Relaxed structures from a DFT study of the aqueous cleavage of the Si-O bond of Si(OSiH3)2(OH)-OSiH3 (a cluster model of SiO2) by H2O2 (keeping its O-O bond); 3 further explicit waters

They can include metastable forms and fragments. Learned potentials proposed many of the starting structures.

The reactants' complex (18 H, 9 O and 4 Si atoms, singlet), relaxed in B3LYP-D4 in a continuum of water:
31
pbc="F F F"
O 0.033 -0.987 1.659
Si 0.962 -0.117 0.665
O 0.63 1.473 0.809
Si 1.244 2.962 0.415
O 0.702 -0.51 -0.903
Si 1.086 -1.709 -1.99
O 2.516 -0.383 1.019
Si 3.71 -0.747 2.095
O -2.424 -1.724 0.952
O -3.419 -0.797 1.428
O -2.371 1.57 0.748
O -1.593 0.932 -1.834
O -2.703 -1.585 -1.68
H -0.896 -1.234 1.393
H 2.521 3.176 1.135
H 1.474 3.035 -1.047
H 0.245 3.97 0.828
H 0.442 -1.35 -3.271
H 2.557 -1.772 -2.15
H 0.577 -3.009 -1.498
H 3.302 -1.908 2.921
H 3.964 0.423 2.967
H 4.929 -1.076 1.323
H -2.556 -1.717 -0.045
H -3.016 0.096 1.215
H -1.493 1.67 1.153
H -2.168 1.453 -0.209
H -0.679 0.63 -1.663
H -1.541 1.524 -2.6
H -3.627 -1.626 -1.971
H -2.41 -0.662 -1.866

The products' complex (18 H, 9 O and 4 Si atoms, singlet), relaxed in B3LYP-D4 in a continuum of water:
31
pbc="F F F"
O -0.249 1.885 -0.713
Si -1.141 0.896 0.198
O -2.593 1.566 0.41
Si -4.038 2.017 -0.252
O -0.452 0.55 1.613
Si -0.435 -0.307 3.025
O 2.685 -0.984 0.106
Si 3.367 -0.564 1.555
O -1.303 -0.626 -0.498
O -1.976 -0.518 -1.781
O 0.603 -2.596 -0.125
O 1.9 0.749 -1.801
O 0.162 -0.745 -3.313
H 0.053 -0.347 -4.191
H -3.809 2.686 -1.554
H -4.889 0.82 -0.443
H -4.687 2.952 0.694
H 0.133 0.558 4.082
H 0.407 -1.512 2.849
H -1.817 -0.707 3.378
H 3.519 -1.754 2.428
H 2.55 0.45 2.267
H 4.694 0.017 1.244
H 0.598 1.538 -1.109
H -1.198 -0.603 -2.416
H 1.908 -1.619 0.076
H 0.374 -3.047 0.702
H 2.291 0.142 -1.12
H -0.138 -1.969 -0.286
H 2.633 1.27 -2.162
H 0.847 -0.196 -2.861

An intermediate (18 H, 9 O and 4 Si atoms, singlet), relaxed in B3LYP-D4 in a continuum of water:
31
pbc="F F F"
O -0.368 1.425 2.295
Si 0.01 0.538 0.937
O 1.345 0.987 0.001
Si 2.957 0.803 0.367
O -1.03 -0.584 0.288
Si -0.963 -2.225 0.185
O 0.923 -0.611 1.838
Si 1.116 -1.041 3.4
O -0.393 3.044 -0.222
O -1.005 1.74 -0.116
O -1.503 1.111 -2.441
O 0.898 0.144 -2.688
O -3.466 -0.611 -2.488
H -1.337 1.385 -1.406
H 3.249 1.251 1.747
H 3.398 -0.598 0.178
H 3.686 1.668 -0.592
H 0.296 -2.672 -0.458
H -2.108 -2.642 -0.664
H -1.1 -2.87 1.513
H 1.906 -2.299 3.435
H -0.186 -1.285 4.074
H 1.853 -0.006 4.17
H 0.526 2.811 -0.47
H -3.718 -0.894 -3.382
H -0.633 0.66 -2.693
H 1.114 0.411 -1.768
H -0.933 2.195 2.14
H 0.955 -0.824 -2.688
H -2.242 0.421 -2.475
H -3.245 -1.433 -2.018

An intermediate (18 H, 9 O and 4 Si atoms, singlet), relaxed in B3LYP-D4 in a continuum of water:
31
pbc="F F F"
O 0.594 0.865 0.809
Si -0.244 -0.447 0.227
O 0.11 -0.894 -1.311
Si 1.253 -1.524 -2.302
O -1.611 -0.97 0.999
Si -2.119 -2.144 2.038
O -1.472 0.843 -0.565
Si -3.07 1.078 -0.087
O 2.043 -1.772 0.606
O 0.667 -1.699 1.059
O 1.828 2.429 -1.097
O 2.76 0.182 2.396
O -0.479 2.215 -2.473
H 1.323 0.663 1.437
H 1.5 -2.958 -2.018
H 2.522 -0.764 -2.217
H 0.727 -1.409 -3.686
H -1.894 -3.491 1.464
H -1.426 -2.033 3.343
H -3.572 -1.932 2.236
H -3.133 1.407 1.35
H -3.526 2.239 -0.888
H -3.904 -0.097 -0.409
H -0.346 1.677 -3.269
H 0.429 2.369 -2.098
H 1.995 3.314 -0.74
H -1.103 1.385 -1.359
H 3.563 0.72 2.314
H 1.429 1.918 -0.352
H 2.66 0.005 3.345
H 2.496 -1.175 1.247

An intermediate (18 H, 9 O and 4 Si atoms, singlet), relaxed in B3LYP-D4 in a continuum of water:
31
pbc="F F F"
O 0.2 -1.19 1.295
Si -0.73 -1.006 -0.076
O 0.332 0.567 -0.397
Si -0.28 2.138 -0.532
O -0.144 -1.677 -1.46
Si 0.49 -1.265 -2.921
O -2 0.048 -0.136
Si -3.649 0.072 -0.153
O -1.847 -2.319 0.264
O -1.166 -3.596 0.348
O 2.819 0.306 -0.18
O 3.179 1.708 2.066
O 0.788 0.858 3.048
H -0.014 -1.984 1.809
H -0.964 2.546 0.71
H -1.165 2.243 -1.707
H 0.928 2.972 -0.734
H 1.927 -0.926 -2.795
H -0.237 -0.106 -3.493
H 0.34 -2.436 -3.816
H -4.049 1.484 -0.354
H -4.172 -0.754 -1.267
H -4.196 -0.417 1.134
H 1.372 0.458 -0.325
H 3.29 0.718 -0.921
H 3.064 0.833 0.633
H -0.928 -3.773 -0.582
H 3.871 1.388 2.665
H 0.538 0.145 2.414
H 2.321 1.444 2.49
H 0.085 1.521 2.974

A reactant or product on its own (8 H, 5 O and 3 Si atoms, singlet), relaxed in B3LYP-D4 in a continuum of water:
16
pbc="F F F"
O 0.773 0.314 -2.036
O 0.045 -0.94 -1.901
Si -0.468 -1.058 -0.308
O -1.192 -2.506 -0.213
O 0.804 -0.918 0.673
Si 2.252 -0.203 1.028
O -1.579 0.061 0.009
Si -1.958 1.606 0.458
H 0.19 0.818 -2.635
H -0.661 -3.316 -0.257
H 3.26 -0.596 0.017
H 2.663 -0.679 2.367
H 2.09 1.269 1.037
H -3.296 1.577 1.087
H -1.978 2.469 -0.745
H -0.947 2.102 1.42
